Relaxed structures: Cmcm SrSn(010) on P21/c MoO2(10-1)

5 cells of SrSn(010) on 4 of MoO2(10-1), with [100] along [010]; the film is strained by −1.0% and −4.1% in the plane and +1.3% along its normal. The learned potential PET-MAD placed the film on the substrate, for up to three pairs of terminations. DFT then relaxed up to 6 Å on each side of the interface, with the rest of the substrate held and the rest of the film rigid, and the same atoms of each slab alone.

The interface (40 Mo, 80 O, 20 Sn and 20 Sr atoms), relaxed in r2SCAN+rVV10:
160
Lattice="4.8651 0 0 0 22.2747 0 0 0 38.4" pbc="T T F"
O 2.502 3.88 7.121
O 2.502 9.448 7.121
O 2.502 15.017 7.121
O 2.502 20.586 7.121
O 3.004 1.195 7.42
O 3.004 6.764 7.42
O 3.004 12.333 7.42
O 3.004 17.901 7.42
Mo 2.446 5.237 8.44
Mo 2.446 10.806 8.44
Mo 2.446 16.375 8.44
Mo 2.446 21.943 8.44
Mo 2.501 2.646 8.586
Mo 2.501 8.215 8.586
Mo 2.501 13.783 8.586
Mo 2.501 19.352 8.586
O 1.345 1.166 9.312
O 1.345 6.735 9.312
O 1.345 12.303 9.312
O 1.345 17.872 9.312
O 1.301 3.983 9.476
O 1.301 9.552 9.476
O 1.301 15.12 9.476
O 1.301 20.689 9.476
O 3.786 5.324 9.737
O 3.786 10.893 9.737
O 3.786 16.462 9.737
O 3.786 22.03 9.737
O 3.866 2.633 9.862
O 3.866 8.202 9.862
O 3.866 13.77 9.862
O 3.866 19.339 9.862
Mo 0.01 1.041 10.847
Mo 0.01 6.609 10.847
Mo 0.01 12.178 10.847
Mo 0.01 17.747 10.847
Mo 4.824 4.136 10.968
Mo 4.824 9.704 10.968
Mo 4.824 15.273 10.968
Mo 4.824 20.842 10.968
O 0.969 2.561 11.826
O 0.969 8.13 11.826
O 0.969 13.698 11.826
O 0.969 19.267 11.826
O 1.082 5.424 11.986
O 1.082 10.992 11.986
O 1.082 16.561 11.986
O 1.082 22.13 11.986
O 3.488 1.197 12.165
O 3.488 6.765 12.165
O 3.488 12.334 12.165
O 3.488 17.903 12.165
O 3.401 4.048 12.323
O 3.401 9.617 12.323
O 3.401 15.186 12.323
O 3.401 20.754 12.323
Mo 2.395 2.472 13.226
Mo 2.395 8.04 13.226
Mo 2.395 13.609 13.226
Mo 2.395 19.178 13.226
Mo 2.471 0.005 13.389
Mo 2.471 5.574 13.389
Mo 2.471 11.142 13.389
Mo 2.471 16.711 13.389
O 1.443 3.993 14.285
O 1.446 9.562 14.286
O 1.444 15.132 14.29
O 1.444 20.7 14.284
O 1.342 1.284 14.41
O 1.341 6.852 14.407
O 1.34 12.423 14.408
O 1.339 17.989 14.405
O 3.755 2.646 14.648
O 3.755 8.214 14.644
O 3.755 13.789 14.648
O 3.753 19.353 14.646
O 3.875 5.479 14.809
O 3.876 11.053 14.807
O 3.875 16.619 14.811
O 3.876 22.19 14.809
Mo 0.035 3.913 15.67
Mo 0.031 9.481 15.661
Mo 0.032 15.058 15.682
Mo 4.863 18.155 15.75
Mo 0.031 20.622 15.664
Mo 4.862 1.452 15.759
Mo 4.861 7.016 15.752
Mo 4.862 12.596 15.752
O 1.015 11.025 16.75
O 1.022 5.451 16.761
O 1.027 16.597 16.776
O 1.024 22.162 16.772
O 1.112 2.705 16.873
O 1.111 8.269 16.864
O 1.109 13.836 16.881
O 1.114 19.407 16.851
O 3.588 1.315 17.325
O 3.602 4.062 17.291
O 3.596 6.863 17.322
O 3.609 9.637 17.277
O 3.601 12.447 17.328
O 3.587 15.202 17.291
O 3.607 18.009 17.331
O 3.608 20.771 17.278
Mo 2.393 5.445 18.042
Mo 2.393 11.036 18.016
Mo 2.403 22.163 18.041
Mo 2.434 2.712 18.149
Mo 2.445 8.266 18.117
Mo 2.437 13.82 18.149
Mo 2.401 16.615 18.059
Mo 2.439 19.398 18.115
O 2.204 6.836 19.448
O 2.218 1.246 19.471
O 2.212 4.129 19.538
O 2.219 9.687 19.457
O 2.205 12.354 19.491
O 2.228 15.258 19.491
O 2.217 18.005 19.504
O 2.234 20.807 19.482
Sr 1.964 10.864 21.511
Sr 1.954 19.524 21.503
Sr 1.961 6.024 21.616
Sr 1.952 1.899 21.694
Sr 1.953 15.206 21.807
Sn 4.396 8.459 22.639
Sn 4.391 12.977 22.744
Sn 4.39 21.843 22.692
Sn 4.39 3.995 22.794
Sn 4.388 17.397 22.762
Sn 4.401 10.685 24.53
Sn 4.401 1.756 24.607
Sn 4.402 6.28 24.571
Sn 4.397 15.174 24.625
Sn 4.401 19.64 24.581
Sr 1.969 8.49 25.211
Sr 1.967 4.026 25.272
Sr 1.966 12.907 25.258
Sr 1.966 17.426 25.275
Sr 1.968 21.827 25.251
Sr 4.394 1.8 28.029
Sr 4.394 6.255 28.029
Sr 4.394 10.71 28.029
Sr 4.394 15.165 28.029
Sr 4.394 19.62 28.029
Sn 1.961 4.029 28.776
Sn 1.961 8.483 28.776
Sn 1.961 12.938 28.776
Sn 1.961 17.393 28.776
Sn 1.961 21.848 28.776
Sn 1.961 1.804 30.719
Sn 1.961 6.259 30.719
Sn 1.961 10.714 30.719
Sn 1.961 15.169 30.719
Sn 1.961 19.624 30.719
Sr 4.397 4.03 31.299
Sr 4.397 8.485 31.299
Sr 4.397 12.94 31.299
Sr 4.397 17.395 31.299
Sr 4.397 21.85 31.299

The strained slab of Cmcm SrSn(010) alone (20 Sn and 20 Sr atoms), relaxed in r2SCAN+rVV10:
40
Lattice="4.8651 0 0 0 22.2747 0 0 0 22.4" pbc="T T F"
Sr 1.949 1.854 6.54
Sr 1.949 6.309 6.54
Sr 1.949 10.764 6.54
Sr 1.949 15.219 6.54
Sr 1.949 19.674 6.54
Sn 4.382 4.082 7.161
Sn 4.382 8.537 7.161
Sn 4.382 12.992 7.161
Sn 4.382 17.446 7.161
Sn 4.382 21.901 7.161
Sn 4.381 1.854 9.088
Sn 4.381 6.309 9.088
Sn 4.381 10.764 9.088
Sn 4.381 15.219 9.088
Sn 4.381 19.674 9.088
Sr 1.949 4.081 9.829
Sr 1.949 8.536 9.829
Sr 1.949 12.991 9.829
Sr 1.949 17.446 9.829
Sr 1.949 21.901 9.829
Sr 4.381 1.849 12.56
Sr 4.381 6.304 12.56
Sr 4.381 10.759 12.56
Sr 4.381 15.214 12.56
Sr 4.381 19.669 12.56
Sn 1.948 4.078 13.307
Sn 1.948 8.533 13.307
Sn 1.948 12.988 13.307
Sn 1.948 17.442 13.307
Sn 1.948 21.898 13.307
Sn 1.948 1.853 15.25
Sn 1.948 6.308 15.25
Sn 1.948 10.763 15.25
Sn 1.948 15.218 15.25
Sn 1.948 19.673 15.25
Sr 4.384 4.079 15.83
Sr 4.384 8.534 15.83
Sr 4.384 12.989 15.83
Sr 4.384 17.444 15.83
Sr 4.384 21.899 15.83
